Relaxed structures from a DFT study of the recoil ejection of F from the surface of initially bare Si(100), with buckled dimers (p(2×2)), then modified (added HF: 5.1 per nm²)

They can include metastable forms, forms that only their symmetry keeps from distorting, and reference structures, such as a clean host or a free molecule. Many lattices were held, and may come from another functional. Learned potentials proposed many of the starting structures, and made any amorphous part.

A slab (6 F, 22 H and 56 Si atoms), relaxed in r2SCAN with the first 32 atoms held:
84
Lattice="10.8715 0 0 0 10.8715 0 0 0 24.4" pbc="T T F"
H 0.814 0.797 2.007
H 6.227 0.815 2
H 1.92 1.904 2.007
H 7.338 1.927 2
H 3.515 3.532 2.007
H 8.969 3.509 2
H 4.622 4.638 2.007
H 10.08 4.62 2
H 6.25 6.233 2.007
H 0.791 6.251 2
H 7.356 7.339 2.007
H 1.903 7.362 2
H 3.533 8.945 2
H 8.951 8.968 2.007
H 4.644 10.056 2
H 10.057 10.074 2.007
Si 0 0 2.928
Si 5.436 0 2.928
Si 2.718 2.718 2.928
Si 8.154 2.718 2.928
Si 0 5.436 2.928
Si 5.436 5.436 2.928
Si 2.718 8.154 2.928
Si 8.154 8.154 2.928
Si 4.077 1.359 4.287
Si 9.513 1.359 4.287
Si 1.359 4.077 4.287
Si 6.795 4.077 4.287
Si 4.077 6.795 4.287
Si 9.513 6.795 4.287
Si 1.359 9.513 4.287
Si 6.795 9.513 4.287
Si 8.151 0.016 5.644
Si 5.439 2.701 5.644
Si 10.851 2.724 5.644
Si 2.705 5.438 5.64
Si 8.168 5.434 5.639
Si 0.02 8.149 5.647
Si 5.431 8.171 5.639
Si 2.72 10.855 5.645
Si 1.331 1.333 6.965
Si 6.796 1.358 7.038
Si 4.05 4.054 6.963
Si 9.507 4.079 7.037
Si 1.365 6.792 7.038
Si 6.816 6.819 6.956
Si 4.078 9.511 7.037
Si 9.54 9.541 6.968
Si 5.434 5.44 8.235
Si 2.663 2.68 8.3
Si 8.196 8.196 8.293
Si 10.865 0.009 8.375
Si 8.124 2.745 8.416
Si 0.012 5.425 8.412
Si 2.757 8.119 8.417
Si 5.44 10.866 8.419
Si 4.069 1.44 9.708
Si 9.53 1.395 9.746
Si 1.408 4.043 9.739
Si 6.71 4.151 9.711
Si 4.159 6.711 9.728
Si 9.443 6.799 9.706
Si 6.814 9.433 9.731
Si 1.363 9.508 9.722
Si 4.925 3.251 10.943
Si 3.229 4.929 10.94
Si 7.636 5.925 10.936
Si 7.99 0.145 11
Si 5.942 7.622 10.961
Si 0.117 7.986 10.999
Si 2.843 10.801 10.996
Si 10.725 2.912 11.08
F 6.882 1.199 11.518
H 9.731 3.938 11.499
F 1.167 6.903 11.57
F 3.881 9.79 11.697
F 2.109 0.625 12.235
H 0.416 2.303 12.302
H 8.009 5.559 12.329
F 10.383 8.621 12.329
H 5.246 2.929 12.355
H 2.924 5.25 12.356
H 5.614 7.952 12.37
F 8.588 10.461 12.368
